Relaxed surfaces of InTaZn2N4 (I-42m)

Miller indices refer to the conventional cell with roughly a = 4.8 Å, c = 9.1 Å. A slab's termination, or an adsorbate's site, needn't be the most stable one. Unless it was free, the lattice is the bulk crystal's, which may come from another functional.

A (001) slab (3 In, 12 N, 3 Ta and 6 Zn atoms), relaxed in r2SCAN+rVV10:
24
Lattice="4.7881 0 0 0 4.7881 0 0 0 28.6049" pbc="T T F"
Zn 0 2.394 7.978
N 3.483 1.262 8.572
N 1.305 3.526 8.572
In 0 0 9.742
Ta 2.394 2.394 9.72
N 1.289 1.279 10.883
N 3.499 3.509 10.883
Zn 2.394 0 12.02
Zn 0 2.394 12.015
N 3.677 1.112 13.154
N 1.111 3.676 13.154
Ta 0 0 14.302
In 2.394 2.394 14.302
N 1.111 1.112 15.451
N 3.677 3.676 15.451
Zn 2.394 0 16.585
Zn 0 2.394 16.589
N 3.499 1.279 17.722
N 1.289 3.509 17.722
In 0 0 18.863
Ta 2.394 2.394 18.885
N 1.305 1.262 20.033
N 3.483 3.526 20.033
Zn 0 2.394 20.627

A (001) slab (3 In, 12 N, 3 Ta and 6 Zn atoms), relaxed in r2SCAN+rVV10 with the first 8 atoms held:
24
Lattice="4.7881 0 0 0 4.7881 0 0 0 27.4693" pbc="T T F"
Zn 2.394 0 12.018
Zn 0 2.394 12.018
N 3.506 1.283 13.154
N 1.283 3.506 13.154
In 0 0 14.302
Ta 2.394 2.394 14.302
N 1.283 1.283 15.451
N 3.506 3.506 15.451
Zn 2.114 0.41 7.503
Zn 0.41 2.114 7.503
N 3.715 1.144 8.521
N 1.144 3.715 8.521
In 2.421 2.421 9.733
Ta 4.783 4.783 9.706
N 1.112 1.112 10.831
N 3.687 3.687 10.86
Zn 2.395 0 16.636
Zn 0 2.395 16.636
N 3.644 1.145 17.72
N 1.145 3.644 17.72
Ta 0.001 0.001 18.87
In 2.395 2.395 19.048
N 1.093 1.093 19.929
N 3.696 3.696 19.929

A (110) slab (4 In, 16 N, 4 Ta and 8 Zn atoms), relaxed in r2SCAN+rVV10:
32
Lattice="5.6862 0 0 -1.6543 5.4402 0 0 0 28.4428" pbc="T T F"
Zn -0.501 2.366 7.735
N 3.677 3.279 7.777
N 0.89 1.39 8.31
In 3.908 5.1 8.942
Ta 2.232 2.71 8.971
N 1.725 4.476 9.341
N 2.87 1.997 10.712
Zn 0.992 5.437 10.84
N -0.946 4.776 10.955
Zn 4.582 2.825 11.126
Ta 5.528 0.047 12.536
N -0.082 1.997 12.544
In 1.899 2.767 12.478
N 2.027 4.902 12.557
N -0.879 4.806 14.108
Zn 2.692 0.056 14.202
Zn 4.708 2.776 14.241
N 2.791 2.086 14.334
N 0.011 2.182 15.885
Ta 1.858 2.767 15.906
N 1.934 4.717 15.899
In 5.569 0.047 15.965
Zn 2.566 0.105 17.317
N 2.724 2.056 17.488
Zn 4.662 2.717 17.603
N -0.8 4.717 17.731
N -0.291 1.756 19.102
In 1.892 2.38 19.5
Ta -1.439 5.431 19.472
N 2.905 4.11 20.133
N 1.661 0.559 20.666
Zn 1.515 5.086 20.708

A (112) slab (4 In, 16 N, 4 Ta and 8 Zn atoms), relaxed in r2SCAN+rVV10 with the first 12 atoms held:
32
Lattice="5.6862 0 0 0 6.7714 0 0 0 25.6909" pbc="T T F"
In 1.654 0 10.854
Zn 4.497 1.693 10.854
Ta 1.654 3.386 10.854
Zn 4.497 5.079 10.854
N 1.641 3.386 12.801
N 4.402 1.572 12.89
N 4.402 5.199 12.89
N 1.497 0 12.995
Ta 5.325 0 13.574
Zn 2.481 1.693 13.574
In 5.325 3.386 13.574
Zn 2.481 5.079 13.574
N 2.778 1.571 7.48
N 2.778 5.2 7.48
N 5.552 0 7.587
Ta 3.735 0 8.084
In 3.417 3.386 8.111
Zn 1 1.386 8.198
Zn 1 5.385 8.198
N 3.66 0 10.086
N 0.72 1.829 10.148
N 0.72 4.942 10.148
N 3.508 3.386 10.279
N 5.34 0 15.559
N 2.408 1.727 15.611
N 2.408 5.045 15.611
N 5.29 3.386 15.716
Zn 0.535 1.733 16.041
Zn 0.535 5.038 16.041
In 3.32 0 16.293
Ta 3.342 3.386 16.31
N 3.346 3.386 18.066

A (101) slab (6 In, 24 N, 6 Ta and 12 Zn atoms), relaxed in r2SCAN+rVV10 with the first 18 atoms held:
48
Lattice="5.6862 0 0 -1.6543 8.686 0 0 0 27.623" pbc="T T F"
In 3.67 0.936 11.691
In 0 5.279 11.691
N 2.747 2.778 12.294
N -0.923 7.121 12.294
Zn 0.827 2.255 12.751
Zn 2.843 6.598 12.751
N -0.157 3.938 13.36
N 1.859 8.281 13.36
Ta 3.67 3.575 13.812
Ta 0 7.918 13.812
N 0.732 0.886 14.263
N 2.747 5.229 14.263
Zn 4.497 0.552 14.872
Zn 0.827 4.895 14.872
N 3.657 2.356 15.329
N -0.013 6.699 15.329
In 1.654 1.871 15.932
In 3.67 6.215 15.932
In -0.917 8.477 7.822
N 0.541 6.852 7.898
N 5.159 1.51 8.025
Zn 3.324 1.491 8.719
Zn -0.784 5.717 8.789
N 2.042 2.841 9.148
N 3.686 7.282 9.169
Ta 1.802 7.033 9.444
Ta 0.207 2.586 9.478
N 4.827 4.222 9.964
N 2.709 0.004 10.065
Zn 2.864 3.985 10.572
Zn -0.921 8.325 10.719
N 1.935 5.784 10.98
N -0.008 1.445 11.089
N 0.726 3.705 16.505
N 2.788 8.056 16.579
Zn 0.856 7.596 16.93
Zn 4.538 3.156 17.034
N 1.543 0.526 17.626
N 3.487 4.837 17.582
Ta 5.36 0.19 18.135
Ta 1.582 4.52 18.075
N 4.416 1.754 18.446
N 0.589 6.218 18.564
Zn 2.545 1.779 18.84
Zn 4.376 5.964 18.859
N 1.664 3.314 19.436
N 3.648 7.593 19.668
In 1.652 7.262 19.99
